Relaxed crystal structures

AgScTe2 (R3m), relaxed in HSE06:
{"group": "R3m", "cell": {"a": 4.255, "c": 22.448}, "sites": [["Ag", "3a", 0, 0, 0], ["Sc", "3a", 0, 0, 0.1433], ["Te", "3a", 0, 0, 0.4003], ["Te", "3a", 0, 0, 0.8787]]}

AuScTe2 (R3m), relaxed in HSE06:
{"group": "R3m", "cell": {"a": 4.325, "c": 21.446}, "sites": [["Au", "3a", 0, 0, 0], ["Sc", "3a", 0, 0, 0.1387], ["Te", "3a", 0, 0, 0.392], ["Te", "3a", 0, 0, 0.8751]]}

KCuSc2Te4 (Cmcm), relaxed in HSE06:
{"group": "Cmcm", "cell": {"a": 4.229, "b": 14.467, "c": 15}, "sites": [["K", "4c", 0, 0.1208, 0.25], ["Cu", "4c", 0, 0.8377, 0.25], ["Sc", "8f", 0, 0.3681, 0.0673], ["Te", "8f", 0, 0.2635, 0.6051], ["Te", "4c", 0, 0.4396, 0.25], ["Te", "4a", 0, 0, 0]]}

AgCuSc2Te4 (R3m), relaxed in HSE06:
{"group": "R3m", "cell": {"a": 4.228, "c": 43.006}, "sites": [["Sc", "3a", 0, 0, 0], ["Te", "3a", 0, 0, 0.7069], ["Ag", "3a", 0, 0, 0.0754], ["Te", "3a", 0, 0, 0.1387], ["Sc", "3a", 0, 0, 0.8418], ["Te", "3a", 0, 0, 0.549], ["Cu", "3a", 0, 0, 0.2374], ["Te", "3a", 0, 0, 0.2972]]}

AgScTe2 (P63mc), relaxed in HSE06:
{"group": "P6_3mc", "cell": {"a": 4.255, "c": 14.954}, "sites": [["Sc", "2b", "1/3", "2/3", 0], ["Te", "2a", 0, 0, 0.1147], ["Ag", "2b", "1/3", "2/3", 0.215], ["Te", "2b", "1/3", "2/3", 0.397]]}

ScCdSbTe (P63mc), relaxed in r2SCAN:
{"group": "P6_3mc", "cell": {"a": 4.329, "c": 14.877}, "sites": [["Sc", "2b", "1/3", "2/3", 0], ["Sb", "2a", 0, 0, 0.1154], ["Cd", "2b", "1/3", "2/3", 0.2099], ["Te", "2b", "1/3", "2/3", 0.3967]]}

AgCuSc2Te4 (P3m1), relaxed in HSE06:
{"group": "P3m1", "cell": {"a": 4.221, "c": 14.473}, "sites": [["Sc", "1b", "1/3", "2/3", 0], ["Te", "1a", 0, 0, 0.1197], ["Ag", "1b", "1/3", "2/3", 0.2244], ["Te", "1b", "1/3", "2/3", 0.4127], ["Sc", "1c", "2/3", "1/3", 0.519], ["Te", "1a", 0, 0, 0.6439], ["Cu", "1c", "2/3", "1/3", 0.7157], ["Te", "1c", "2/3", "1/3", 0.8926]]}

AgScTe2 (P-421m), relaxed in HSE06:
{"group": "P-42_1m", "cell": {"a": 6.92, "c": 4.473}, "sites": [["Ag", "2a", 0, 0, 0], ["Sc", "2c", 0, 0.5, 0.1974], ["Te", "4e", 0.3009, 0.8009, 0.2909]]}

AgScTe2 (C2/m), relaxed in HSE06:
{"group": "C2/m", "cell": {"a": 15.318, "b": 4.238, "c": 7.327, "beta": 99.34}, "sites": [["Ag", "4i", 0.0415, 0, 0.1963], ["Sc", "4i", 0.2511, 0, 0.2462], ["Te", "4i", 0.1406, 0, 0.8765], ["Te", "4i", 0.6429, 0, 0.3846]]}
